Relaxed surfaces of SF2Sr2 (I4/mmm)

Miller indices refer to the conventional cell with roughly a = 4.0 Å, c = 12.9 Å. A slab's termination, or an adsorbate's site, needn't be the most stable one. Unless it was free, the lattice is the bulk crystal's, which may come from another functional.

A (103) slab (10 F, 5 S and 10 Sr atoms), relaxed in r2SCAN+rVV10:
25
Lattice="3.8755 0 0 -1.9378 8.6298 0 0 0 28.2893" pbc="T T F"
F 1.938 2.321 7.545
Sr 0 8.425 8.238
Sr 0 3.456 8.524
S 1.938 6.09 8.529
F 0 1.015 9.029
F 0 8.382 10.585
Sr 0 5.944 11.02
S 1.938 3.368 11.213
Sr 0 0.852 11.532
F 1.938 7.081 12.012
F 0 5.758 13.448
Sr 0 3.356 13.874
S 1.938 0.798 14.145
Sr 1.938 6.869 14.416
F 1.938 4.467 14.841
F 0 3.145 16.277
Sr 0 0.744 16.758
S 0 6.858 17.077
Sr 1.938 4.281 17.269
F 1.938 1.843 17.704
F 0 0.58 19.261
S 0 4.136 19.76
Sr 1.938 6.77 19.766
Sr 1.938 1.8 20.051
F 0 7.904 20.744

A (101) slab (8 F, 4 S and 8 Sr atoms), relaxed in r2SCAN+rVV10:
20
Lattice="3.8755 0 0 -1.9378 6.6659 0 0 0 29.2351" pbc="T T F"
F 0 1.783 7.671
Sr 1.938 0.42 7.903
S 1.938 5.313 9.165
F 1.938 1.694 9.847
Sr 0 3.128 10.089
Sr 0 6.435 11.519
F 0 1.285 11.744
S 1.938 4.332 12.753
F 1.938 0.761 13.699
Sr 0 2.219 14.005
Sr 0 5.479 15.23
F 0 0.272 15.536
S 1.938 3.367 16.482
F 0 6.414 17.491
Sr 0 1.264 17.717
Sr 0 4.571 19.146
F 1.938 6.004 19.388
S 1.938 2.386 20.07
Sr 0 0.613 21.332
F 0 5.916 21.564

A (102) slab (14 F, 7 S and 14 Sr atoms), relaxed in r2SCAN+rVV10 with the first 13 atoms held:
35
Lattice="3.8755 0 0 0 14.9264 0 0 0 26.8663" pbc="T T F"
S 1.938 2.432 11.777
F 1.938 6.164 11.777
F 1.938 13.627 11.777
Sr 0 14.886 12.542
Sr 1.938 11.361 12.668
F 0 5.157 13.433
S 0 8.889 13.433
F 0 12.621 13.433
Sr 1.938 6.417 14.198
Sr 0 2.892 14.324
S 1.938 0.419 15.089
F 1.938 4.151 15.089
F 1.938 11.614 15.089
F 1.938 7.417 7.167
Sr 0 6.247 7.642
F 1.938 0.515 8.334
S 1.938 4.215 8.624
Sr 0 1.841 9.096
Sr 1.938 13.176 9.468
F 0 7.204 9.881
F 0 14.512 10.064
S 0 10.954 10.233
Sr 1.938 8.476 10.772
Sr 0 4.842 11.043
Sr 0 12.936 15.823
Sr 1.938 9.302 16.095
S 0 6.824 16.634
F 0 3.266 16.802
F 0 10.574 16.985
Sr 1.938 4.602 17.398
Sr 0 1.01 17.77
S 1.938 13.563 18.242
F 1.938 2.337 18.533
Sr 0 11.531 19.224
F 1.938 10.361 19.699

A (114) slab (24 F, 12 S and 24 Sr atoms), relaxed in r2SCAN+rVV10:
60
Lattice="8.8447 0 0 -3.3963 10.4222 0 0 0 27.8706" pbc="T T F"
S 5.363 10.379 8.01
F 1.026 7.62 8.474
F 1.789 4.813 8.551
Sr 2.641 9.419 8.593
F 0.401 10.183 8.639
F 2.755 2.328 8.684
Sr -1.326 8.513 8.697
Sr 0.394 2.741 8.779
Sr 4.049 4.22 8.88
S 4.68 7.031 9.748
S 6.28 2.362 9.79
Sr 1.577 6.326 10.427
Sr 3.43 1.079 10.595
F -0.736 7.018 10.627
F 0.13 4.375 10.699
F 1.083 1.771 10.846
F -1.459 9.609 10.801
Sr 6.673 5.089 11.049
Sr 5.032 10.265 10.963
S 2.127 9.321 11.678
S 3.667 4.092 11.892
Sr 0.836 3.204 12.766
Sr -0.841 8.345 12.751
F 8.204 1.255 12.92
Sr 5.836 1.896 12.923
F 5.661 9.012 12.924
F 7.347 3.839 12.962
F 6.477 6.471 12.968
Sr 4.067 7.097 12.952
S 1.136 6.24 13.901
S 2.968 0.862 13.97
Sr 0.037 0.005 14.918
F 6.472 0.631 14.903
F 5.602 3.263 14.909
Sr 7.113 5.206 14.948
F 3.892 8.512 14.947
F 4.745 5.847 14.95
Sr 3.269 3.898 15.105
Sr 1.549 9.179 15.12
S 0.437 3.01 15.979
S -1.419 8.203 16.193
Sr 6.276 2.012 16.821
Sr 4.521 7.259 16.908
F 3.021 5.33 17.024
F 2.167 7.915 17.07
F 4.841 0.084 17.243
F 3.974 2.726 17.172
Sr 0.674 6.023 17.276
Sr 2.527 0.776 17.444
S 8.269 0.071 18.123
S 6.669 4.74 18.08
Sr 0.055 2.882 18.991
Sr 3.71 4.36 19.091
F 1.349 4.774 19.187
F 0.307 7.341 19.232
Sr 2.034 9.011 19.173
F 2.315 2.289 19.32
Sr -1.933 8.105 19.277
F -0.318 9.904 19.397
S 4.19 7.145 19.861

A (102) slab (28 F, 14 S and 28 Sr atoms), relaxed in r2SCAN+rVV10 with the first 24 atoms held:
70
Lattice="7.751 0 0 0 14.9264 0 0 0 26.9921" pbc="T T F"
Sr 1.938 10.441 11.777
Sr 5.813 10.441 11.777
Sr 0 6.917 11.903
Sr 3.876 6.917 11.903
F 1.938 0.713 12.668
F 5.813 0.713 12.668
S 1.938 4.444 12.668
S 5.813 4.444 12.668
F 1.938 8.176 12.668
F 5.813 8.176 12.668
Sr 0 1.972 13.433
Sr 3.876 1.972 13.433
Sr 1.938 13.374 13.559
Sr 5.813 13.374 13.559
F 0 7.17 14.324
F 3.876 7.17 14.324
S 0 10.901 14.324
S 3.876 10.901 14.324
F 0 14.633 14.324
F 3.876 14.633 14.324
Sr 1.938 8.429 15.089
Sr 5.813 8.429 15.089
Sr 0 4.904 15.215
Sr 3.876 4.904 15.215
F 0 10.839 7.562
F 3.876 11.11 7.579
S 0 14.505 8.038
Sr 1.82 12.219 8.394
Sr 5.931 12.219 8.397
Sr 0 8.649 8.723
Sr 3.875 8.739 8.704
F 1.956 2.853 9.229
F 5.798 2.865 9.245
F 1.932 10.017 9.315
F 5.819 10.015 9.315
S 1.953 6.548 9.449
S 5.8 6.539 9.474
Sr 0.01 4.078 9.902
Sr 3.867 4.061 9.999
Sr 1.849 0.585 10.193
Sr 5.902 0.589 10.188
S 3.875 13.074 10.596
F 3.875 1.76 10.927
F 0.001 1.862 11.009
F 0 9.196 11.033
F 3.875 9.223 11.021
S 7.748 12.767 11.144
S 1.941 2.578 15.848
F 5.814 6.123 15.971
F 1.937 6.15 15.959
F 1.937 13.484 15.983
F 5.814 13.585 16.065
S 5.814 2.272 16.397
Sr 0.089 14.761 16.799
Sr 3.786 14.757 16.804
Sr 5.822 11.285 16.993
Sr 1.928 11.268 17.09
S 3.889 8.807 17.518
S 7.736 8.798 17.543
F 0.006 5.329 17.677
F 3.87 5.331 17.677
F 3.891 12.481 17.747
F 7.733 12.492 17.763
Sr 5.814 6.607 18.288
Sr 1.938 6.697 18.269
Sr 0.118 3.127 18.598
Sr 3.757 3.127 18.595
S 1.938 0.841 18.954
F 5.813 4.236 19.413
F 1.938 4.507 19.43

A (001) slab (8 F, 4 S and 8 Sr atoms), relaxed in r2SCAN+rVV10:
20
Lattice="5.4808 0 0 0 5.4808 0 0 0 28.1561" pbc="T T F"
S 0 0 8.235
Sr 2.74 0 9.424
Sr 0 2.74 9.424
F 1.429 1.429 10.893
F 4.052 1.429 10.893
F 1.429 4.052 10.893
F 4.052 4.052 10.893
Sr 0 0 12.232
Sr 2.74 2.74 12.483
S 2.74 0 14.078
S 0 2.74 14.078
Sr 0 0 15.673
Sr 2.74 2.74 15.924
F 1.311 1.311 17.263
F 4.169 1.311 17.263
F 1.311 4.169 17.263
F 4.169 4.169 17.263
Sr 2.74 0 18.733
Sr 0 2.74 18.733
S 2.74 2.74 19.922

A (103) slab (14 F, 7 S and 14 Sr atoms), relaxed in r2SCAN+rVV10 with the first 11 atoms held:
35
Lattice="3.8755 0 0 -1.9378 8.6298 0 0 0 34.0179" pbc="T T F"
S 1.938 0.798 14.145
Sr 1.938 6.854 14.421
F 1.938 4.46 14.861
F 0 3.155 16.293
Sr 0 0.761 16.732
S 0 6.817 17.009
Sr 1.938 4.244 17.285
F 1.938 1.85 17.725
F 0 0.544 19.157
Sr 1.938 6.78 19.597
S 0 4.206 19.873
F 1.938 2.321 7.55
Sr 0 8.429 8.242
Sr 0 3.456 8.53
S 1.938 6.092 8.532
F 0 1.017 9.034
F 0 8.385 10.589
Sr 0 5.947 11.019
S 1.938 3.369 11.217
Sr 0 0.85 11.538
F 1.938 7.08 12.014
F 0 5.748 13.442
Sr 0 3.36 13.873
Sr 1.938 1.644 20.144
F 0 7.886 20.576
F 1.938 6.554 22.004
Sr 1.938 4.154 22.48
S 0 1.635 22.801
Sr 0 7.687 22.999
F 0 5.249 23.429
F 1.938 3.987 24.984
Sr 1.938 1.549 25.488
S 1.938 7.542 25.486
Sr 0 5.206 25.776
F 0 2.684 26.468
